Relaxed structures from a DFT study of V on Si's site at the 30° Shockley partial in Si (Fd-3m)

They can include metastable forms and reference structures, such as a clean host or a free molecule. Learned potentials proposed many of the starting structures, and made any amorphous part.

The defect in the perfect supercell (Si575V, net moment 1 μB), relaxed in r2SCAN:
576
Lattice="20.0042 -18.8602 0 20.0042 18.8602 0 0 0 15.3993" pbc="T T T"
Si 20.004 -16.503 0
Si 22.227 -15.717 0
Si 15.558 -13.36 0
Si 22.227 -13.36 0
Si 17.781 -12.575 0
Si 24.45 -12.573 0
Si 11.114 -10.216 0
Si 17.781 -10.217 0
Si 24.45 -10.216 -0.001
Si 13.336 -9.431 0
Si 20.004 -9.431 0
Si 26.673 -9.427 0
Si 13.336 -7.073 0
Si 20.002 -7.074 0
Si 26.65 -7.069 0.011
Si 8.892 -6.287 0
Si 15.558 -6.288 0
Si 22.223 -6.287 0.001
Si 28.866 -6.28 0.015
Si 8.891 -3.929 0
Si 15.558 -3.93 0
Si 22.224 -3.93 0
Si 28.885 -3.923 0.003
Si 35.564 -3.935 0.003
Si 4.446 -3.143 0
Si 11.113 -3.144 0
Si 17.781 -3.145 0
Si 24.446 -3.143 0.001
Si 31.101 -3.119 0.015
Si 4.446 -0.786 0
Si 11.114 -0.786 0
Si 17.782 -0.788 0
Si 24.448 -0.785 0
Si 31.106 -0.767 0.011
Si 37.786 -0.787 0
Si 0 -0.001 0
Si 6.668 0 0
Si 13.336 -0.001 0
Si 20.004 -0.001 0
Si 26.67 0.002 0.001
Si 33.337 -0.002 0
Si 6.668 2.357 0
Si 13.336 2.356 0
Si 20.005 2.356 0
Si 26.671 2.359 0
Si 33.34 2.356 0
Si 8.891 3.143 0
Si 15.56 3.138 0
Si 22.227 3.143 0
Si 28.893 3.146 0.001
Si 35.562 3.142 0
Si 8.892 5.5 0
Si 15.562 5.495 0.001
Si 22.228 5.5 0
Si 28.894 5.503 0
Si 11.114 6.287 0
Si 17.784 6.283 0
Si 24.45 6.287 0
Si 31.118 6.286 0
Si 11.118 8.645 0.003
Si 17.786 8.641 0
Si 24.451 8.644 0
Si 13.351 9.401 0.011
Si 20.008 9.429 0
Si 26.673 9.431 0
Si 20.011 11.786 0.001
Si 26.674 11.788 0
Si 15.591 12.568 0.011
Si 22.232 12.573 0
Si 22.228 14.931 0
Si 17.781 15.715 0
Si 13.391 11.748 0.053
Si 18.892 -15.718 1.925
Si 18.892 -13.361 1.925
Si 25.561 -13.359 1.925
Si 14.447 -12.574 1.925
Si 21.115 -12.575 1.925
Si 14.447 -10.217 1.925
Si 21.115 -10.217 1.925
Si 27.784 -10.216 1.925
Si 10.003 -9.43 1.925
Si 16.67 -9.431 1.925
Si 23.337 -9.431 1.925
Si 10.003 -7.073 1.924
Si 16.669 -7.074 1.925
Si 23.327 -7.073 1.929
Si 30.002 -7.074 1.922
Si 12.225 -6.287 1.925
Si 18.891 -6.288 1.925
Si 25.545 -6.285 1.934
Si 32.223 -6.283 1.925
Si 5.557 -3.929 1.925
Si 12.225 -3.93 1.925
Si 18.892 -3.931 1.925
Si 25.555 -3.928 1.928
Si 32.228 -3.926 1.922
Si 7.78 -3.143 1.925
Si 14.447 -3.144 1.925
Si 21.114 -3.144 1.925
Si 27.777 -3.14 1.928
Si 34.452 -3.145 1.925
Si 1.112 -0.786 1.925
Si 7.78 -0.786 1.925
Si 14.447 -0.787 1.925
Si 21.115 -0.787 1.925
Si 27.779 -0.782 1.928
Si 34.451 -0.787 1.925
Si 3.335 0 1.925
Si 10.002 -0.001 1.925
Si 16.67 -0.003 1.925
Si 23.337 0 1.925
Si 29.998 0.013 1.934
Si 36.674 -0.001 1.925
Si 3.334 2.358 1.925
Si 10.002 2.357 1.925
Si 16.671 2.354 1.926
Si 23.338 2.357 1.925
Si 30.002 2.367 1.929
Si 36.674 2.356 1.925
Si 5.557 3.143 1.925
Si 12.225 3.142 1.925
Si 18.893 3.141 1.925
Si 25.56 3.144 1.925
Si 32.228 3.143 1.925
Si 12.226 5.499 1.925
Si 18.895 5.499 1.926
Si 25.561 5.501 1.925
Si 32.229 5.501 1.925
Si 7.78 6.287 1.925
Si 14.454 6.27 1.931
Si 21.117 6.286 1.925
Si 27.784 6.288 1.925
Si 14.459 8.622 1.935
Si 21.118 8.643 1.925
Si 27.785 8.645 1.925
Si 10.003 9.43 1.925
Si 16.676 9.426 1.926
Si 23.34 9.43 1.925
Si 16.694 11.784 1.935
Si 23.342 11.788 1.926
Si 18.91 12.573 1.931
Si 25.563 12.574 1.925
Si 18.895 14.93 1.925
Si 21.117 15.717 1.925
Si 20.004 -16.503 3.85
Si 22.227 -15.717 3.85
Si 15.558 -13.361 3.85
Si 22.227 -13.36 3.85
Si 17.781 -12.575 3.85
Si 24.45 -12.574 3.85
Si 11.114 -10.216 3.85
Si 17.781 -10.217 3.85
Si 24.45 -10.216 3.85
Si 13.336 -9.431 3.85
Si 20.003 -9.432 3.85
Si 26.672 -9.43 3.85
Si 13.335 -7.073 3.85
Si 26.67 -7.072 3.85
Si 8.893 -6.287 3.849
Si 15.557 -6.288 3.849
Si 28.894 -6.287 3.849
Si 8.891 -3.929 3.85
Si 15.558 -3.93 3.85
Si 28.894 -3.929 3.849
Si 35.563 -3.931 3.85
Si 4.447 -3.143 3.85
Si 11.114 -3.144 3.85
Si 17.78 -3.146 3.849
Si 31.117 -3.144 3.849
Si 4.446 -0.785 3.85
Si 11.114 -0.786 3.85
Si 17.782 -0.789 3.849
Si 31.116 -0.785 3.85
Si 37.786 -0.787 3.85
Si 0 -0.001 3.85
Si 6.669 0 3.85
Si 13.336 -0.001 3.85
Si 20.003 -0.002 3.85
Si 33.339 -0.001 3.85
Si 6.668 2.358 3.85
Si 20.005 2.356 3.85
Si 33.34 2.357 3.85
Si 8.891 3.143 3.85
Si 22.227 3.143 3.85
Si 35.562 3.142 3.85
Si 8.891 5.501 3.85
Si 22.228 5.5 3.85
Si 11.114 6.286 3.85
Si 24.45 6.287 3.85
Si 31.118 6.287 3.85
Si 11.115 8.644 3.85
Si 24.452 8.644 3.85
Si 13.338 9.428 3.847
Si 26.674 9.432 3.849
Si 13.336 11.787 3.85
Si 26.675 11.789 3.849
Si 15.561 12.572 3.847
Si 17.782 15.716 3.85
Si 19.999 -7.074 3.852
Si 22.22 -6.287 3.853
Si 22.224 -3.93 3.851
Si 24.446 -3.142 3.852
Si 24.447 -0.785 3.851
Si 26.669 0.002 3.852
Si 13.337 2.356 3.85
Si 26.671 2.359 3.851
Si 15.561 3.136 3.853
Si 28.892 3.149 3.853
Si 15.564 5.491 3.856
Si 28.894 5.505 3.852
Si 17.784 6.283 3.851
Si 17.786 8.641 3.852
Si 20.008 9.428 3.851
Si 20.015 11.786 3.855
Si 22.235 12.574 3.853
Si 22.229 14.931 3.85
Si 18.892 -15.718 5.775
Si 18.893 -13.36 5.775
Si 25.561 -13.359 5.775
Si 14.447 -12.574 5.775
Si 21.115 -12.574 5.775
Si 14.447 -10.217 5.775
Si 21.115 -10.217 5.775
Si 27.784 -10.216 5.775
Si 10.003 -9.43 5.775
Si 16.67 -9.431 5.775
Si 23.338 -9.431 5.775
Si 10.003 -7.073 5.775
Si 16.666 -7.074 5.775
Si 23.336 -7.073 5.775
Si 30.005 -7.073 5.775
Si 12.225 -6.287 5.775
Si 18.887 -6.288 5.775
Si 25.559 -6.287 5.775
Si 32.228 -6.287 5.775
Si 5.558 -3.929 5.775
Si 12.224 -3.93 5.775
Si 18.89 -3.931 5.775
Si 25.56 -3.929 5.775
Si 32.228 -3.929 5.775
Si 7.78 -3.143 5.775
Si 14.447 -3.145 5.775
Si 21.112 -3.144 5.775
Si 27.783 -3.144 5.775
Si 34.452 -3.145 5.775
Si 1.112 -0.786 5.775
Si 7.78 -0.786 5.775
Si 14.447 -0.788 5.775
Si 21.114 -0.787 5.775
Si 27.782 -0.786 5.775
Si 34.451 -0.787 5.775
Si 3.334 0 5.775
Si 10.002 0 5.775
Si 16.671 -0.006 5.775
Si 23.335 0.001 5.775
Si 30.005 0 5.775
Si 36.674 -0.001 5.775
Si 16.673 2.349 5.775
Si 3.334 2.357 5.775
Si 10.003 2.358 5.775
Si 23.337 2.358 5.775
Si 30.005 2.359 5.775
Si 36.674 2.356 5.775
Si 5.557 3.143 5.775
Si 12.225 3.143 5.775
Si 18.894 3.14 5.775
Si 25.559 3.145 5.775
Si 32.228 3.143 5.775
Si 12.226 5.5 5.775
Si 18.896 5.498 5.775
Si 25.561 5.502 5.775
Si 32.229 5.5 5.775
Si 7.78 6.287 5.775
Si 14.449 6.285 5.775
Si 21.118 6.285 5.775
Si 27.782 6.291 5.775
Si 14.449 8.644 5.775
Si 21.12 8.642 5.775
Si 27.784 8.647 5.775
Si 10.003 9.43 5.775
Si 16.672 9.429 5.775
Si 23.342 9.43 5.775
Si 16.67 11.786 5.775
Si 23.347 11.787 5.775
Si 18.895 12.573 5.775
Si 25.567 12.574 5.775
Si 18.894 14.93 5.775
Si 21.116 15.716 5.775
Si 20.004 -16.503 7.7
Si 22.227 -15.717 7.7
Si 15.558 -13.36 7.7
Si 22.227 -13.36 7.7
Si 17.781 -12.575 7.7
Si 24.45 -12.574 7.7
Si 11.114 -10.216 7.7
Si 17.781 -10.217 7.7
Si 24.45 -10.216 7.7
Si 13.336 -9.431 7.7
Si 20.003 -9.432 7.7
Si 26.672 -9.43 7.7
Si 13.335 -7.073 7.7
Si 19.999 -7.074 7.698
Si 26.67 -7.072 7.699
Si 8.893 -6.287 7.7
Si 15.557 -6.288 7.7
Si 22.22 -6.287 7.696
Si 28.894 -6.287 7.701
Si 8.891 -3.929 7.7
Si 15.558 -3.93 7.7
Si 22.224 -3.93 7.698
Si 28.894 -3.929 7.701
Si 35.563 -3.931 7.7
Si 4.447 -3.143 7.7
Si 11.114 -3.144 7.7
Si 17.78 -3.146 7.7
Si 24.445 -3.142 7.697
Si 31.117 -3.144 7.701
Si 4.446 -0.785 7.7
Si 11.114 -0.786 7.7
Si 17.782 -0.789 7.7
Si 24.447 -0.785 7.698
Si 31.116 -0.785 7.699
Si 37.786 -0.787 7.7
Si 0 -0.001 7.7
Si 6.669 0 7.7
Si 13.336 -0.001 7.7
Si 20.003 -0.002 7.7
Si 26.669 0.002 7.697
Si 33.339 -0.001 7.7
Si 6.668 2.358 7.7
Si 13.337 2.356 7.699
Si 20.005 2.356 7.7
Si 26.671 2.359 7.699
Si 33.34 2.357 7.7
Si 8.891 3.143 7.7
Si 15.561 3.136 7.697
Si 22.227 3.143 7.7
Si 28.892 3.149 7.696
Si 35.562 3.142 7.7
Si 8.891 5.501 7.7
Si 15.564 5.491 7.694
Si 22.228 5.5 7.7
Si 28.894 5.505 7.698
Si 11.114 6.286 7.7
Si 17.784 6.283 7.699
Si 24.45 6.287 7.7
Si 31.118 6.287 7.7
Si 11.115 8.644 7.7
Si 17.786 8.641 7.698
Si 24.452 8.644 7.7
Si 13.338 9.428 7.702
Si 20.008 9.428 7.698
Si 26.674 9.432 7.7
Si 13.336 11.787 7.7
Si 20.015 11.786 7.694
Si 26.675 11.789 7.7
Si 15.561 12.572 7.702
Si 22.235 12.574 7.697
Si 22.229 14.931 7.699
Si 17.782 15.716 7.7
Si 18.892 -15.718 9.625
Si 18.892 -13.361 9.624
Si 25.561 -13.359 9.624
Si 14.447 -12.574 9.624
Si 21.115 -12.575 9.624
Si 14.447 -10.217 9.624
Si 21.115 -10.217 9.625
Si 27.784 -10.216 9.625
Si 10.003 -9.43 9.625
Si 16.67 -9.431 9.625
Si 23.337 -9.431 9.624
Si 10.003 -7.073 9.625
Si 16.669 -7.074 9.625
Si 23.327 -7.073 9.62
Si 30.002 -7.074 9.628
Si 12.225 -6.287 9.625
Si 18.891 -6.288 9.624
Si 25.545 -6.285 9.616
Si 32.223 -6.283 9.625
Si 5.557 -3.929 9.625
Si 12.225 -3.93 9.625
Si 18.892 -3.931 9.625
Si 25.555 -3.928 9.622
Si 32.228 -3.926 9.628
Si 7.78 -3.143 9.625
Si 14.447 -3.144 9.625
Si 21.114 -3.144 9.624
Si 27.777 -3.14 9.621
Si 34.452 -3.145 9.625
Si 1.112 -0.786 9.624
Si 7.78 -0.786 9.624
Si 14.447 -0.787 9.625
Si 21.115 -0.787 9.624
Si 27.779 -0.782 9.622
Si 34.451 -0.787 9.625
Si 3.335 0 9.624
Si 10.002 -0.001 9.625
Si 16.67 -0.003 9.624
Si 23.337 0 9.624
Si 29.998 0.013 9.616
Si 36.674 -0.001 9.625
Si 3.334 2.358 9.624
Si 10.002 2.357 9.624
Si 16.671 2.354 9.624
Si 23.338 2.357 9.624
Si 30.002 2.367 9.62
Si 36.674 2.356 9.625
Si 5.557 3.144 9.625
Si 12.225 3.142 9.624
Si 18.893 3.141 9.624
Si 25.56 3.144 9.624
Si 32.228 3.143 9.624
Si 12.226 5.499 9.624
Si 18.895 5.499 9.624
Si 25.561 5.501 9.625
Si 32.229 5.501 9.625
Si 7.78 6.287 9.625
Si 14.454 6.27 9.618
Si 21.117 6.286 9.624
Si 27.784 6.288 9.624
Si 14.459 8.622 9.614
Si 21.118 8.643 9.624
Si 27.785 8.645 9.625
Si 10.003 9.43 9.625
Si 16.676 9.426 9.623
Si 23.34 9.43 9.624
Si 16.694 11.784 9.614
Si 23.342 11.788 9.624
Si 18.91 12.573 9.618
Si 25.563 12.574 9.625
Si 18.895 14.93 9.624
Si 21.117 15.717 9.624
Si 20.004 -16.503 11.549
Si 22.227 -15.717 11.549
Si 15.558 -13.36 11.549
Si 22.227 -13.36 11.549
Si 17.781 -12.575 11.549
Si 24.449 -12.573 11.549
Si 11.114 -10.216 11.549
Si 17.781 -10.217 11.549
Si 24.45 -10.216 11.55
Si 13.336 -9.431 11.55
Si 20.004 -9.431 11.549
Si 26.673 -9.427 11.549
Si 13.336 -7.073 11.55
Si 20.002 -7.074 11.55
Si 26.65 -7.069 11.539
Si 8.892 -6.287 11.55
Si 15.558 -6.288 11.55
Si 22.223 -6.287 11.549
Si 28.866 -6.28 11.535
Si 8.891 -3.929 11.549
Si 15.558 -3.93 11.549
Si 22.224 -3.93 11.549
Si 28.885 -3.923 11.546
Si 35.564 -3.935 11.547
Si 4.446 -3.143 11.55
Si 11.113 -3.144 11.55
Si 17.781 -3.145 11.549
Si 24.446 -3.143 11.549
Si 31.101 -3.119 11.535
Si 4.446 -0.786 11.549
Si 11.114 -0.786 11.549
Si 17.782 -0.788 11.549
Si 24.448 -0.785 11.549
Si 31.106 -0.767 11.539
Si 37.786 -0.787 11.549
Si 0 -0.001 11.549
Si 6.668 0 11.549
Si 13.336 -0.001 11.55
Si 20.004 -0.001 11.549
Si 26.67 0.002 11.549
Si 33.337 -0.002 11.549
Si 6.668 2.357 11.549
Si 13.336 2.356 11.55
Si 20.005 2.356 11.549
Si 26.671 2.359 11.549
Si 8.891 3.143 11.549
Si 15.56 3.138 11.549
Si 22.227 3.143 11.549
Si 28.893 3.146 11.549
Si 35.562 3.142 11.549
Si 8.892 5.5 11.549
Si 15.562 5.495 11.549
Si 22.228 5.5 11.549
Si 28.894 5.503 11.549
Si 11.114 6.287 11.549
Si 17.784 6.283 11.549
Si 24.45 6.287 11.549
Si 31.118 6.286 11.549
Si 11.118 8.645 11.547
Si 17.786 8.641 11.549
Si 24.451 8.644 11.549
Si 13.351 9.401 11.538
Si 20.008 9.429 11.549
Si 26.673 9.431 11.549
Si 13.391 11.748 11.496
Si 20.011 11.786 11.548
Si 26.674 11.788 11.549
Si 15.591 12.568 11.538
Si 22.232 12.573 11.549
Si 22.228 14.931 11.55
Si 17.781 15.715 11.549
Si 33.34 2.356 11.55
Si 18.893 -15.717 13.474
Si 18.893 -13.36 13.474
Si 25.56 -13.36 13.474
Si 14.447 -12.574 13.474
Si 21.116 -12.574 13.474
Si 14.448 -10.217 13.474
Si 21.115 -10.217 13.474
Si 27.785 -10.218 13.474
Si 10.003 -9.43 13.474
Si 16.67 -9.431 13.474
Si 23.338 -9.43 13.474
Si 10.003 -7.073 13.474
Si 16.669 -7.074 13.474
Si 23.334 -7.073 13.474
Si 29.923 -7.077 13.474
Si 12.225 -6.287 13.474
Si 18.891 -6.288 13.474
Si 25.555 -6.285 13.474
V 32.231 -6.289 13.474
Si 5.557 -3.929 13.474
Si 12.225 -3.93 13.474
Si 18.892 -3.931 13.474
Si 25.556 -3.928 13.474
Si 32.204 -3.85 13.474
Si 7.78 -3.143 13.474
Si 14.447 -3.144 13.474
Si 21.114 -3.144 13.474
Si 27.778 -3.14 13.474
Si 34.457 -3.148 13.474
Si 1.111 -0.787 13.474
Si 7.78 -0.786 13.474
Si 14.447 -0.787 13.474
Si 21.115 -0.787 13.474
Si 27.78 -0.783 13.474
Si 34.453 -0.787 13.474
Si 3.334 0 13.474
Si 10.002 0 13.474
Si 16.671 -0.003 13.474
Si 23.337 0 13.474
Si 30.002 0.004 13.474
Si 36.676 0.001 13.474
Si 3.334 2.357 13.474
Si 10.003 2.357 13.474
Si 16.672 2.354 13.474
Si 23.338 2.357 13.474
Si 30.004 2.361 13.474
Si 36.674 2.358 13.474
Si 5.556 3.142 13.474
Si 12.225 3.143 13.474
Si 18.894 3.141 13.474
Si 25.56 3.144 13.474
Si 32.228 3.143 13.474
Si 12.226 5.501 13.474
Si 18.895 5.498 13.474
Si 25.561 5.501 13.474
Si 32.229 5.5 13.474
Si 7.779 6.284 13.474
Si 14.452 6.28 13.475
Si 21.117 6.286 13.474
Si 27.783 6.288 13.474
Si 14.456 8.635 13.474
Si 21.119 8.643 13.474
Si 27.784 8.645 13.474
Si 10.008 9.426 13.474
Si 16.676 9.426 13.474
Si 23.341 9.43 13.474
Si 16.682 11.783 13.474
Si 23.342 11.787 13.474
Si 18.901 12.571 13.474
Si 25.563 12.574 13.474
Si 18.893 14.929 13.474
Si 21.115 15.716 13.474
